Relaxed point defects in Si18C20Al5N4P (Pm)

Each is one defect in a periodic cell, named by the atoms that it adds and removes. Nearby atoms may have rearranged, and its site needn't be the most stable one. Unless it was free, the lattice is the bulk crystal's, which may come from another functional.

One Si vacancy (Al20C80N16P4Si71, charge -4), relaxed in r2SCAN:
191
Lattice="10.6781 -6.1667 0.0023 10.6781 6.1667 0.0023 -0.0074 0 15.1273" pbc="T T T"
Si 8.017 -4.612 0.002
Si 13.35 -4.613 0.008
Si 8.017 -1.554 0.002
Si 13.35 -1.554 0.008
Si 5.329 -0.002 0.002
Si 10.669 -0.002 0.001
Si 16.008 0.002 0.005
Si 8.015 1.55 0.006
Si 13.354 1.553 0.01
Si 8.015 4.617 0.006
Si 13.354 4.614 0.01
C 8.041 -4.559 1.862
C 13.38 -4.556 1.871
C 5.358 -3.083 1.883
C 10.704 -3.083 1.89
C 8.041 -1.606 1.863
C 13.38 -1.609 1.871
C 5.258 0.001 1.868
C 10.594 0.001 1.862
C 15.936 0 1.871
C 21.273 0 1.863
C 8.04 1.607 1.873
C 13.382 1.61 1.871
C 5.365 3.084 1.895
C 10.705 3.084 1.894
C 8.04 4.56 1.873
C 13.382 4.557 1.871
Si 9.779 -4.621 2.473
Si 7.134 -3.083 2.465
Si 12.474 -3.083 2.492
Si 4.439 -1.545 2.471
Si 9.779 -1.545 2.473
Si 15.113 -1.543 2.472
Al 1.779 0 2.488
Al 7.122 -0.006 2.497
Al 12.458 0 2.491
Al 17.801 0.006 2.499
Si 4.435 1.543 2.47
Si 9.781 1.541 2.47
Si 15.117 1.545 2.474
Si 7.14 3.084 2.478
Si 12.482 3.083 2.481
Si 9.781 4.627 2.47
N 9.79 -4.624 4.262
N 7.096 -3.083 4.251
N 12.445 -3.083 4.296
N 4.456 -1.542 4.279
N 9.79 -1.541 4.263
N 15.129 -1.545 4.28
N 4.45 1.546 4.277
N 9.789 1.544 4.276
N 15.134 1.542 4.281
N 7.11 3.083 4.299
N 12.452 3.083 4.294
N 9.79 4.623 4.276
N 1.792 -0.007 4.364
N 7.131 0 4.395
N 12.469 0.007 4.367
N 17.809 0 4.397
Al 11.554 -4.635 5.035
Al 8.9 -3.083 4.995
Al 14.216 -3.083 4.972
Al 6.248 -1.541 4.988
Al 11.554 -1.533 5.035
Al 16.904 -1.522 4.977
Al 3.551 0.002 4.977
Al 8.913 -0.017 4.983
Al 14.229 -0.002 4.98
Al 19.591 0.017 4.984
Al 6.226 1.521 4.975
Al 11.571 1.519 4.985
Al 16.926 1.541 4.99
Al 8.902 3.083 4.965
Al 14.238 3.083 4.961
Al 11.571 4.648 4.985
C 8.672 -3.082 6.847
C 11.616 -4.839 6.936
C 14.197 -3.083 6.948
C 11.615 -1.327 6.936
C 8.86 3.083 6.95
C 14.217 3.083 6.947
C 6.183 -1.468 6.999
C 16.872 -1.496 6.99
C 3.638 0.006 6.989
C 8.976 0.003 6.981
C 14.316 -0.007 6.992
C 19.653 -0.004 6.981
C 6.194 1.495 6.988
C 11.526 1.538 6.994
C 16.862 1.468 7.001
C 11.525 4.628 6.994
P 10.718 -6.132 7.541
Si 8.049 -4.574 7.549
Si 8.047 -1.593 7.55
P 10.719 -0.034 7.542
Si 13.284 -4.629 7.566
Si 15.956 -3.084 7.584
Si 2.665 -1.539 7.568
Si 13.283 -1.539 7.566
Si 18.702 -1.526 7.58
P 5.324 -0.004 7.571
P 16.002 0.004 7.573
Si 8.024 1.525 7.578
Si 13.344 1.537 7.571
Si 10.644 3.083 7.585
Si 15.997 3.083 7.581
C 5.33 0.002 9.421
C 10.677 0.003 9.409
C 16.009 -0.002 9.423
C 10.677 6.162 9.408
C 8.005 -4.624 9.462
C 16 -3.084 9.479
C 8.005 -1.544 9.462
C 13.341 -1.542 9.471
C 2.663 1.541 9.469
C 8.002 1.54 9.476
C 13.342 1.543 9.474
C 10.663 3.083 9.484
C 16.008 3.083 9.478
C 8.002 4.625 9.475
C 13.342 4.623 9.473
C 10.67 -3.084 9.605
Si 11.536 -4.567 10.046
Si 11.537 -1.6 10.047
Si 8.953 -3.083 10.053
Si 14.209 -3.084 10.084
Si 6.247 -1.55 10.071
Si 16.905 -1.551 10.08
Si 3.53 0.013 10.08
Si 8.895 -0.018 10.066
Si 14.209 -0.013 10.081
Si 19.573 0.017 10.066
Si 11.558 1.536 10.075
Si 6.226 1.55 10.078
Si 16.925 1.551 10.074
Si 8.891 3.083 10.093
Si 14.232 3.083 10.091
Si 11.558 4.63 10.075
C 11.57 -4.651 11.977
C 8.869 -3.083 11.982
C 14.228 -3.083 11.976
C 6.218 -1.535 11.964
C 11.571 -1.516 11.978
C 16.897 -1.535 11.969
C 3.56 -0.003 11.972
C 8.9 -0.001 11.966
C 14.238 0.003 11.974
C 19.578 0 11.966
C 6.219 1.535 11.967
C 11.562 1.537 11.968
C 16.896 1.535 11.967
C 8.888 3.083 11.978
C 14.229 3.083 11.976
C 11.561 4.629 11.968
Si 9.789 -4.613 12.587
Si 7.116 -3.083 12.594
Si 12.436 -3.084 12.584
Si 9.789 -1.554 12.588
Si 4.445 -1.542 12.597
Si 15.116 -1.544 12.6
Si 1.773 0.004 12.61
Si 7.12 -0.004 12.602
Si 12.451 -0.004 12.613
Si 17.798 0.004 12.604
Si 4.438 1.545 12.598
Si 9.784 1.538 12.597
Si 15.123 1.541 12.6
Si 7.109 3.084 12.595
Si 12.447 3.083 12.594
Si 9.784 4.628 12.597
C 9.784 -4.622 14.476
C 7.101 -3.083 14.476
C 12.448 -3.083 14.473
C 4.444 -1.545 14.477
C 9.784 -1.544 14.477
C 15.123 -1.543 14.482
C 1.779 -0.006 14.504
C 7.114 0 14.495
C 12.457 0.006 14.507
C 17.792 0 14.498
C 4.445 1.544 14.48
C 9.784 1.545 14.479
C 15.122 1.544 14.479
C 7.108 3.083 14.475
C 12.449 3.083 14.474
C 9.784 4.622 14.478
Si 5.334 -3.083 15.116
Si 10.677 -3.083 15.116
Si 21.34 0.003 15.13
Si 5.335 3.084 15.118
Si 10.679 3.084 15.118

One Si vacancy (Al20C80N16P4Si71, charge -3, atomic moments summing to 0.5 μB), relaxed in r2SCAN:
191
Lattice="10.6781 -6.1667 0.0023 10.6781 6.1667 0.0023 -0.0074 0 15.1273" pbc="T T T"
Si 8.018 -4.613 0.003
Si 13.351 -4.611 0.01
Si 8.018 -1.553 0.004
Si 13.351 -1.555 0.009
Si 5.331 0.001 0.002
Si 10.667 -0.003 0.002
Si 16.009 0 0.004
Si 21.345 0.004 0.004
Si 8.015 1.551 0.006
Si 13.355 1.554 0.011
Si 8.015 4.616 0.006
Si 13.355 4.613 0.011
C 8.042 -4.559 1.864
C 13.378 -4.556 1.873
C 5.36 -3.083 1.886
C 10.703 -3.083 1.889
C 8.042 -1.607 1.864
C 13.378 -1.61 1.873
C 5.259 0.002 1.867
C 10.595 -0.001 1.863
C 15.937 -0.001 1.869
C 21.273 0.002 1.866
C 8.04 1.608 1.871
C 13.38 1.607 1.872
C 5.364 3.084 1.894
C 10.703 3.084 1.894
C 8.04 4.56 1.872
C 13.38 4.561 1.872
Si 9.779 -4.62 2.477
Si 7.137 -3.083 2.47
Si 12.471 -3.083 2.495
Si 4.439 -1.543 2.467
Si 9.779 -1.546 2.477
Si 15.113 -1.543 2.47
Al 1.778 0.003 2.496
Al 7.123 -0.005 2.494
Al 12.456 -0.003 2.498
Al 17.801 0.005 2.496
Si 4.435 1.543 2.467
Si 9.78 1.54 2.468
Si 15.117 1.543 2.47
Si 7.139 3.084 2.475
Si 12.479 3.084 2.477
Si 9.78 4.627 2.468
N 9.791 -4.622 4.272
N 7.102 -3.083 4.262
N 12.443 -3.083 4.304
N 4.454 -1.543 4.276
N 9.791 -1.544 4.272
N 15.128 -1.546 4.278
N 4.45 1.546 4.276
N 9.789 1.545 4.275
N 15.132 1.543 4.278
N 7.109 3.083 4.297
N 12.452 3.083 4.292
N 9.789 4.622 4.275
N 1.787 -0.001 4.378
N 7.13 0 4.394
N 12.465 0.001 4.38
N 17.808 0 4.396
Al 11.554 -4.631 5.046
Al 8.901 -3.083 5.009
Al 14.219 -3.083 4.97
Al 6.243 -1.538 4.982
Al 11.553 -1.536 5.046
Al 16.904 -1.523 4.973
Al 3.553 0.002 4.973
Al 8.911 -0.013 4.978
Al 14.231 -0.002 4.976
Al 19.589 0.014 4.98
Al 6.226 1.523 4.97
Al 11.57 1.521 4.981
Al 16.922 1.538 4.984
Al 8.899 3.083 4.961
Al 14.237 3.083 4.958
Al 11.57 4.645 4.981
C 8.695 -3.083 6.883
C 14.198 -3.084 6.949
C 8.86 3.084 6.948
C 14.215 3.083 6.946
C 11.608 -4.825 6.97
C 6.185 -1.469 6.995
C 16.873 -1.495 6.989
C 11.608 -1.343 6.97
C 3.64 0.005 6.987
C 8.977 0.004 6.98
C 14.317 -0.006 6.989
C 19.656 -0.004 6.982
C 6.195 1.495 6.986
C 11.525 1.536 6.991
C 16.863 1.469 6.997
C 11.526 4.629 6.991
P 10.717 -6.141 7.545
Si 8.042 -4.582 7.546
Si 8.041 -1.585 7.546
P 10.716 -0.026 7.545
Si 13.295 -4.632 7.563
Si 15.96 -3.083 7.58
Si 2.667 -1.539 7.565
Si 13.294 -1.536 7.563
Si 18.701 -1.527 7.576
P 5.326 -0.004 7.564
P 16.004 0.004 7.566
Si 8.023 1.527 7.573
Si 13.345 1.537 7.567
Si 10.642 3.083 7.579
Si 15.995 3.083 7.576
C 5.332 0.004 9.415
C 10.676 0.014 9.411
C 16.01 -0.004 9.417
C 10.676 6.152 9.411
C 16.001 -3.084 9.476
C 7.998 -1.538 9.459
C 13.351 -1.539 9.47
C 2.673 1.538 9.467
C 8.002 1.541 9.473
C 13.342 1.543 9.471
C 18.676 1.538 9.462
C 10.659 3.083 9.479
C 16.008 3.083 9.475
C 8.002 4.625 9.473
C 13.342 4.622 9.471
C 10.67 -3.084 9.655
Si 11.57 -4.626 10.043
Si 11.57 -1.541 10.043
Si 8.886 -3.083 10.05
Si 14.22 -3.084 10.088
Si 16.906 -1.551 10.079
Si 6.236 -1.547 10.071
Si 3.541 0.004 10.079
Si 8.889 -0.01 10.069
Si 14.219 -0.005 10.081
Si 19.567 0.009 10.071
Si 11.561 1.549 10.077
Si 16.914 1.546 10.073
Si 6.228 1.551 10.077
Si 8.889 3.083 10.093
Si 14.233 3.083 10.091
Si 11.561 4.617 10.077
C 11.567 -4.644 11.963
C 8.878 -3.083 11.967
C 14.228 -3.084 11.975
C 6.217 -1.534 11.961
C 11.567 -1.523 11.963
C 16.897 -1.535 11.966
C 3.56 -0.002 11.969
C 8.9 -0.001 11.964
C 14.239 0.002 11.971
C 19.578 0.001 11.966
C 6.219 1.535 11.964
C 11.56 1.538 11.967
C 16.895 1.534 11.963
C 8.889 3.083 11.976
C 14.23 3.083 11.975
C 11.56 4.628 11.967
Si 9.787 -4.616 12.586
Si 7.108 -3.083 12.594
Si 12.441 -3.083 12.584
Si 9.787 -1.55 12.587
Si 4.444 -1.543 12.601
Si 15.119 -1.544 12.602
Si 1.777 -0.003 12.61
Si 7.118 -0.002 12.603
Si 12.455 0.003 12.613
Si 17.796 0.002 12.605
Si 4.44 1.544 12.6
Si 9.783 1.54 12.6
Si 15.122 1.543 12.603
Si 7.109 3.083 12.595
Si 12.45 3.083 12.598
Si 9.783 4.627 12.6
C 9.784 -4.622 14.469
C 7.105 -3.083 14.472
C 12.448 -3.083 14.467
C 4.445 -1.543 14.478
C 9.784 -1.545 14.469
C 15.122 -1.545 14.481
C 1.776 -0.002 14.501
C 7.115 0 14.494
C 12.455 0.002 14.504
C 17.793 0 14.496
C 4.444 1.545 14.479
C 9.784 1.544 14.478
C 15.123 1.543 14.48
C 7.108 3.083 14.473
C 12.448 3.083 14.474
C 9.784 4.623 14.478
Si 5.335 -3.083 15.118
Si 10.677 -3.083 15.115
Si 5.337 3.084 15.119
Si 10.676 3.084 15.119

One P vacancy (Al20C80N16P3Si72, charge -5), relaxed in r2SCAN:
191
Lattice="10.6781 -6.1667 0.0023 10.6781 6.1667 0.0023 -0.0074 0 15.1273" pbc="T T T"
Si 8.016 -4.615 0.004
Si 13.351 -4.614 0.006
Si 8.015 -1.554 0.009
Si 13.355 -1.548 0.008
Si 5.328 0.001 0.003
Si 10.669 0.001 0.004
Si 16.004 0 0.004
Si 13.355 1.549 0.009
Si 8.015 1.555 0.008
Si 8.016 4.616 0.004
Si 13.351 4.615 0.006
C 8.042 -4.556 1.862
C 13.381 -4.558 1.865
C 5.364 -3.083 1.893
C 10.704 -3.081 1.887
C 8.041 -1.607 1.875
C 13.382 -1.599 1.864
C 5.259 0.001 1.869
C 10.595 0.001 1.87
C 15.928 0.001 1.86
C 21.273 0.001 1.861
C 8.041 1.608 1.875
C 13.383 1.599 1.864
C 5.364 3.084 1.893
C 10.704 3.083 1.887
C 8.043 4.557 1.863
C 13.381 4.56 1.865
Si 9.78 -4.625 2.478
Si 7.141 -3.089 2.483
Si 12.482 -3.077 2.473
Si 4.433 -1.544 2.472
Si 9.782 -1.548 2.476
Si 15.115 -1.539 2.474
Al 1.775 0 2.501
Al 7.121 0.001 2.5
Al 12.459 0 2.507
Al 17.795 0 2.48
Si 4.433 1.545 2.472
Si 9.782 1.549 2.476
Si 15.115 1.54 2.474
Si 7.141 3.09 2.483
Si 12.483 3.078 2.473
Si 9.78 4.627 2.478
N 9.787 -4.623 4.258
N 7.11 -3.085 4.297
N 12.46 -3.069 4.254
N 4.45 -1.542 4.277
N 9.79 -1.547 4.281
N 15.127 -1.544 4.277
N 17.782 0 4.342
N 4.45 1.543 4.277
N 9.79 1.548 4.281
N 15.128 1.545 4.277
N 7.11 3.086 4.297
N 12.46 3.069 4.253
N 9.788 4.625 4.259
N 1.787 0 4.372
N 7.13 0.001 4.401
N 12.46 0 4.402
Al 11.56 -4.648 5.036
Al 8.908 -3.109 4.981
Al 14.217 -3.087 4.978
Al 11.571 -1.551 5.001
Al 6.226 -1.533 4.98
Al 16.916 -1.51 4.99
Al 3.538 0 4.985
Al 8.913 0.001 4.981
Al 14.238 0 4.976
Al 19.579 0 5.031
Al 6.226 1.534 4.98
Al 16.916 1.51 4.991
Al 11.572 1.551 5
Al 8.908 3.109 4.981
Al 14.217 3.087 4.977
Al 11.561 4.648 5.036
C 11.658 -4.444 6.89
C 8.863 -3.082 6.949
C 19.448 0.001 6.896
C 8.865 3.084 6.948
C 11.658 4.444 6.89
C 14.254 -3.071 6.957
C 6.202 -1.494 6.991
C 11.521 -1.47 7.008
C 16.848 -1.511 7.003
C 3.63 0 6.983
C 8.974 0.001 6.993
C 14.3 0 6.988
C 6.203 1.495 6.991
C 11.522 1.468 7.008
C 16.849 1.511 7.004
C 14.255 3.071 6.957
Si 13.288 -4.6 7.545
Si 18.724 -1.467 7.544
Si 18.725 1.468 7.545
Si 13.288 4.599 7.544
Si 10.682 -3.141 7.551
Si 15.981 -3.067 7.592
Si 8.028 -1.556 7.578
Si 13.345 -1.555 7.573
P 5.319 0.001 7.564
P 10.693 0 7.576
P 16.018 0 7.564
Si 8.029 1.557 7.578
Si 13.346 1.554 7.573
Si 10.684 3.139 7.55
Si 15.981 3.067 7.592
C 5.333 0 9.415
C 10.674 0 9.428
C 16.008 0 9.42
C 13.341 -4.62 9.467
C 10.665 -3.084 9.471
C 16.006 -3.083 9.488
C 8.004 -1.542 9.477
C 13.341 -1.545 9.477
C 18.679 -1.54 9.468
C 8.004 1.543 9.477
C 13.341 1.545 9.477
C 18.679 1.541 9.469
C 10.665 3.084 9.47
C 16.006 3.083 9.489
C 13.341 4.62 9.466
C 21.349 0 9.623
Si 11.531 -4.676 10.048
Si 11.531 4.676 10.047
Si 8.902 -3.105 10.073
Si 14.22 -3.101 10.089
Si 6.228 -1.551 10.076
Si 11.556 -1.571 10.074
Si 16.927 -1.549 10.075
Si 3.516 0 10.058
Si 8.883 0.001 10.081
Si 14.218 0 10.08
Si 19.628 0 10.053
Si 16.927 1.549 10.075
Si 6.229 1.551 10.075
Si 11.556 1.571 10.074
Si 8.903 3.106 10.073
Si 14.22 3.101 10.09
C 11.574 -4.606 11.988
C 8.89 -3.085 11.972
C 14.23 -3.081 11.981
C 6.22 -1.533 11.966
C 11.56 -1.533 11.97
C 16.895 -1.533 11.97
C 3.558 0 11.963
C 8.898 0 11.973
C 14.236 0 11.973
C 19.547 0.001 11.994
C 6.22 1.534 11.965
C 11.56 1.534 11.97
C 16.895 1.533 11.971
C 8.89 3.085 11.972
C 14.23 3.081 11.981
C 11.574 4.606 11.988
Si 9.79 -4.635 12.588
Si 7.114 -3.087 12.588
Si 12.447 -3.087 12.603
Si 4.438 -1.54 12.594
Si 9.783 -1.549 12.596
Si 15.123 -1.545 12.597
Si 1.762 0.001 12.593
Si 7.115 0.001 12.607
Si 12.45 0.001 12.604
Si 17.798 0 12.616
Si 4.438 1.541 12.594
Si 15.123 1.546 12.598
Si 9.783 1.551 12.596
Si 7.115 3.088 12.588
Si 12.446 3.088 12.602
Si 9.79 4.636 12.588
C 9.784 -4.621 14.478
C 7.107 -3.082 14.47
C 12.452 -3.074 14.484
C 4.445 -1.544 14.477
C 9.783 -1.543 14.479
C 15.122 -1.544 14.478
C 1.776 0.001 14.496
C 7.115 0 14.501
C 12.453 0 14.496
C 17.783 0 14.509
C 4.445 1.544 14.476
C 9.783 1.544 14.479
C 15.122 1.544 14.478
C 7.107 3.083 14.47
C 12.452 3.075 14.483
C 9.783 4.621 14.478
Si 5.337 -3.084 15.117
Si 10.678 -3.085 15.118
Si 21.339 0.001 15.13
Si 5.337 3.085 15.116
Si 10.678 3.086 15.118

One P vacancy (Al20C80N16P3Si72, charge -4, atomic moments summing to 0.5 μB), loosely relaxed in r2SCAN:
191
Lattice="10.6781 -6.1667 0.0023 10.6781 6.1667 0.0023 -0.0074 0 15.1273" pbc="T T T"
Si 8.016 -4.614 0.008
Si 13.351 -4.615 0.003
Si 8.016 -1.553 0.009
Si 13.355 -1.549 0.006
Si 5.327 0.001 0.002
Si 10.671 0.001 0.004
Si 16.004 0 0.008
Si 21.348 0 0.003
Si 13.355 1.55 0.005
Si 8.016 1.554 0.009
Si 8.016 4.615 0.008
Si 13.351 4.616 0.003
C 8.043 -4.556 1.869
C 13.382 -4.558 1.862
C 5.365 -3.083 1.894
C 10.706 -3.08 1.888
C 8.043 -1.606 1.876
C 13.384 -1.598 1.862
C 5.259 0.001 1.868
C 10.598 0.001 1.87
C 15.933 0.001 1.867
C 21.274 0.001 1.863
C 8.043 1.607 1.876
C 13.384 1.599 1.862
C 5.365 3.084 1.894
C 10.706 3.082 1.887
C 8.042 4.557 1.868
C 13.382 4.559 1.862
Si 9.783 -4.623 2.471
Si 7.142 -3.085 2.48
Si 12.485 -3.076 2.468
Si 4.434 -1.543 2.468
Si 9.784 -1.547 2.473
Si 15.115 -1.541 2.47
Al 1.778 0.001 2.493
Al 7.121 0.001 2.497
Al 12.461 0 2.502
Al 17.797 0 2.485
Si 4.434 1.544 2.468
Si 9.784 1.547 2.472
Si 15.115 1.541 2.47
Si 7.142 3.086 2.48
Si 12.485 3.077 2.467
Si 9.783 4.624 2.47
N 9.79 -4.619 4.26
N 7.113 -3.083 4.299
N 12.462 -3.067 4.252
N 4.451 -1.542 4.276
N 9.793 -1.545 4.281
N 15.128 -1.544 4.276
N 4.45 1.543 4.276
N 9.794 1.546 4.28
N 15.128 1.545 4.276
N 7.113 3.083 4.299
N 12.462 3.068 4.25
N 9.79 4.62 4.259
N 1.788 0 4.367
N 7.131 0 4.4
N 12.463 0.001 4.4
N 17.794 0 4.365
Al 11.57 -4.641 5.018
Al 8.91 -3.098 4.974
Al 14.218 -3.087 4.971
Al 6.225 -1.53 4.975
Al 11.575 -1.548 4.995
Al 16.91 -1.52 4.976
Al 3.539 0 4.978
Al 8.913 0 4.977
Al 14.239 0 4.971
Al 19.596 0 4.98
Al 6.225 1.531 4.975
Al 11.575 1.549 4.994
Al 16.91 1.52 4.976
Al 8.91 3.098 4.974
Al 14.218 3.088 4.97
Al 11.57 4.641 5.015
C 11.634 -4.454 6.881
C 19.391 -0.001 6.89
C 8.871 3.073 6.949
C 11.632 4.456 6.878
C 8.871 -3.073 6.95
C 14.252 -3.069 6.954
C 6.202 -1.492 6.989
C 11.527 -1.466 7.005
C 16.869 -1.5 6.992
C 3.622 0 6.98
C 8.976 0 6.991
C 14.307 0 6.986
C 6.202 1.493 6.989
C 11.527 1.466 7.004
C 16.87 1.5 6.991
C 14.251 3.069 6.953
Si 13.28 -4.605 7.543
Si 13.279 4.607 7.543
Si 8.041 -4.638 7.588
Si 10.689 -3.125 7.553
Si 15.984 -3.073 7.591
Si 13.349 -1.552 7.575
Si 8.026 -1.547 7.582
P 5.315 0 7.563
P 10.695 0 7.577
P 16.018 0 7.571
Si 8.026 1.546 7.582
Si 13.349 1.552 7.575
Si 10.687 3.125 7.553
Si 15.984 3.073 7.591
Si 8.039 4.636 7.587
C 5.33 0 9.413
C 10.673 0 9.427
C 16.012 0 9.422
C 8.004 -4.624 9.486
C 13.335 -4.622 9.461
C 10.664 -3.081 9.47
C 16.007 -3.083 9.485
C 8.003 -1.541 9.478
C 13.342 -1.545 9.476
C 8.003 1.541 9.478
C 13.342 1.544 9.476
C 10.664 3.081 9.469
C 16.007 3.083 9.485
C 8.003 4.624 9.485
C 13.334 4.622 9.46
C 21.33 0 9.608
Si 11.525 -4.675 10.049
Si 11.524 4.676 10.048
Si 8.907 -3.094 10.087
Si 14.217 -3.102 10.089
Si 11.558 -1.568 10.077
Si 16.92 -1.551 10.086
Si 6.227 -1.549 10.079
Si 3.515 0 10.06
Si 8.884 0 10.087
Si 14.216 0 10.083
Si 19.624 0 10.089
Si 6.227 1.549 10.079
Si 11.558 1.569 10.076
Si 16.92 1.551 10.086
Si 8.906 3.095 10.087
Si 14.217 3.102 10.088
C 11.571 -4.61 11.983
C 8.89 -3.083 11.979
C 14.229 -3.081 11.978
C 6.219 -1.533 11.967
C 11.561 -1.534 11.969
C 16.895 -1.534 11.975
C 3.557 0 11.961
C 8.898 0 11.975
C 14.237 0 11.972
C 19.545 0 12.01
C 6.219 1.533 11.966
C 11.561 1.535 11.969
C 16.895 1.534 11.975
C 8.89 3.084 11.978
C 14.229 3.082 11.977
C 11.57 4.61 11.983
Si 9.79 -4.632 12.597
Si 7.113 -3.084 12.594
Si 12.446 -3.089 12.6
Si 4.437 -1.54 12.594
Si 9.785 -1.547 12.6
Si 15.121 -1.546 12.6
Si 1.763 0.001 12.594
Si 7.115 0.001 12.609
Si 12.45 0.001 12.604
Si 17.794 0 12.626
Si 4.437 1.54 12.594
Si 9.785 1.548 12.6
Si 15.121 1.547 12.6
Si 7.113 3.085 12.594
Si 12.446 3.09 12.599
Si 9.79 4.633 12.597
C 9.783 -4.62 14.483
C 7.108 -3.082 14.474
C 12.452 -3.075 14.48
C 4.445 -1.544 14.476
C 9.784 -1.543 14.481
C 15.123 -1.543 14.479
C 1.776 0 14.494
C 7.115 0 14.502
C 12.454 0 14.495
C 17.783 0 14.516
C 4.445 1.544 14.476
C 9.784 1.544 14.481
C 15.123 1.544 14.479
C 7.108 3.083 14.474
C 12.452 3.076 14.479
C 9.783 4.621 14.483
Si 5.336 -3.083 15.117
Si 10.679 -3.084 15.118
Si 5.336 3.084 15.117
Si 10.679 3.085 15.117

One interstitial N atom (Al20C80N17P4Si72, charge +1), relaxed in r2SCAN:
193
Lattice="10.6781 -6.1667 0.0023 10.6781 6.1667 0.0023 -0.0074 0 15.1273" pbc="T T T"
Si 2.677 -1.541 0.007
Si 8.017 -1.544 0
Si 5.334 0.008 0.001
Si 16.013 0.008 0.003
Si 8.017 1.56 0.006
Si 13.358 1.561 0.006
Si 8.017 4.621 0.009
C 13.397 -1.57 1.836
C 8.032 -4.545 1.854
C 13.383 -4.538 1.867
C 5.363 -3.069 1.887
C 10.71 -3.066 1.877
C 8.043 -1.597 1.866
C 5.26 0.013 1.867
C 10.601 0.013 1.864
C 15.945 0.015 1.868
C 21.278 0.017 1.872
C 8.045 1.618 1.872
C 13.386 1.628 1.87
C 5.369 3.097 1.891
C 10.708 3.097 1.899
C 8.045 4.571 1.875
C 13.379 4.581 1.881
Si 9.763 -4.603 2.42
Si 12.499 -3.032 2.41
Si 9.78 -1.529 2.449
Si 15.126 -1.526 2.45
Si 7.135 -3.07 2.456
Si 4.443 -1.531 2.455
Al 1.785 0.021 2.476
Al 7.124 0.011 2.479
Al 12.466 0.022 2.47
Al 17.805 0.013 2.484
Si 4.445 1.558 2.451
Si 9.782 1.556 2.457
Si 15.123 1.557 2.456
Si 7.144 3.094 2.467
Si 12.482 3.1 2.47
Si 9.782 4.635 2.458
N 9.765 -4.589 4.239
N 12.487 -2.991 4.213
N 7.098 -3.072 4.282
N 4.448 -1.53 4.274
N 9.793 -1.531 4.272
N 15.139 -1.527 4.271
N 4.455 1.556 4.273
N 9.795 1.559 4.276
N 15.136 1.556 4.275
N 7.116 3.093 4.297
N 12.455 3.116 4.302
N 9.799 4.64 4.281
N 7.131 0.007 4.392
N 12.479 0.036 4.381
N 17.824 0.014 4.401
N 1.776 0.067 4.441
Al 11.561 -4.502 4.732
Al 8.87 -3.055 4.928
Al 14.244 -3.066 4.924
Al 11.572 -1.479 4.936
Al 16.915 -1.515 4.948
Al 14.251 0.014 4.945
Al 11.572 1.553 4.95
Al 8.9 3.095 4.943
Al 14.242 3.091 4.943
Al 6.228 -1.518 4.951
Al 3.582 0.014 4.953
Al 8.907 0.016 4.951
Al 19.602 0.018 4.951
Al 6.235 1.536 4.951
Al 16.91 1.536 4.953
Al 11.566 4.662 4.964
N 11.348 -4.035 6.555
C 14.202 -3.116 6.933
C 8.774 -3.031 6.926
C 8.874 3.09 6.942
C 14.227 3.059 6.94
C 6.21 -1.499 6.979
C 16.878 -1.496 6.975
C 11.511 -1.4 6.97
C 3.719 -0.073 6.979
C 8.965 0.023 6.98
C 14.306 -0.02 6.973
C 19.676 0.005 6.993
C 6.206 1.489 6.98
C 11.542 1.51 6.977
C 16.885 1.481 6.982
C 11.555 4.599 6.999
C 11.79 -5.085 7.193
Si 10.489 -2.867 7.53
Si 8.016 -4.615 7.591
Si 15.988 -3.086 7.58
Si 13.337 -1.556 7.576
Si 7.979 -1.506 7.586
P 5.387 -0.03 7.573
P 16.014 -0.007 7.568
P 10.67 0.056 7.57
Si 2.893 1.438 7.621
Si 13.36 1.528 7.58
Si 8.013 1.552 7.581
Si 10.638 3.044 7.593
Si 15.994 3.072 7.588
Si 8.007 4.62 7.582
Si 13.386 4.583 7.598
P 10.629 5.965 7.697
C 10.662 -3.098 9.4
C 5.346 -0.008 9.415
C 10.671 0.006 9.41
C 16.011 -0.006 9.41
C 13.34 -1.554 9.462
C 8.005 -1.536 9.473
C 2.676 1.523 9.484
C 8.003 1.546 9.47
C 13.344 1.535 9.47
C 18.687 1.536 9.477
C 5.325 3.078 9.465
C 10.667 3.072 9.479
C 16.013 3.08 9.475
C 7.999 4.62 9.47
C 13.346 4.611 9.483
C 10.659 6.113 9.485
Si 11.562 -4.624 10.077
Si 8.887 -3.085 10.096
Si 14.238 -3.077 10.108
Si 6.235 -1.555 10.099
Si 11.566 -1.553 10.071
Si 16.903 -1.555 10.09
Si 3.558 -0.027 10.109
Si 8.88 0.007 10.097
Si 14.221 -0.006 10.09
Si 19.536 -0.013 10.127
Si 6.233 1.55 10.091
Si 11.571 1.544 10.097
Si 16.907 1.545 10.092
Si 8.891 3.08 10.11
Si 14.241 3.069 10.111
Si 11.579 4.578 10.132
C 11.555 -1.538 11.949
C 11.558 -4.628 11.95
C 8.897 -3.081 11.966
C 14.23 -3.085 11.975
C 6.222 -1.533 11.969
C 16.899 -1.535 11.963
C 3.564 -0.001 11.977
C 8.9 0.006 11.97
C 14.239 -0.003 11.965
C 19.573 -0.002 11.988
C 6.222 1.538 11.965
C 11.561 1.537 11.968
C 16.901 1.533 11.966
C 8.892 3.086 11.98
C 14.233 3.08 11.982
C 11.564 4.623 11.989
Si 9.782 -4.621 12.606
Si 7.112 -3.082 12.596
Si 12.449 -3.079 12.595
Si 4.448 -1.546 12.614
Si 9.782 -1.537 12.602
Si 15.127 -1.541 12.605
Si 1.778 0.002 12.613
Si 7.118 0.004 12.616
Si 12.454 0.002 12.606
Si 17.79 -0.001 12.622
Si 4.449 1.546 12.609
Si 9.785 1.547 12.612
Si 15.125 1.541 12.609
Si 7.112 3.086 12.603
Si 12.455 3.078 12.616
Si 9.783 4.622 12.62
C 9.787 -4.615 14.475
C 7.111 -3.076 14.466
C 12.451 -3.073 14.465
C 4.445 -1.537 14.483
C 9.786 -1.535 14.472
C 15.131 -1.537 14.472
C 1.777 0.011 14.495
C 7.117 0.008 14.498
C 12.455 0.009 14.487
C 17.794 0.004 14.5
C 15.126 1.549 14.48
C 4.448 1.552 14.479
C 9.787 1.553 14.483
C 7.112 3.091 14.474
C 12.452 3.09 14.483
C 9.787 4.629 14.488
Si 10.664 -6.158 15.128
Si 8.004 -4.607 15.121
Si 13.351 -4.605 15.127
Si 5.339 -3.077 15.112
Si 10.678 -3.071 15.104
Si 16.02 -3.074 15.116
Si 13.356 -1.533 15.111
Si 10.665 0.009 15.125
Si 10.68 3.091 15.123
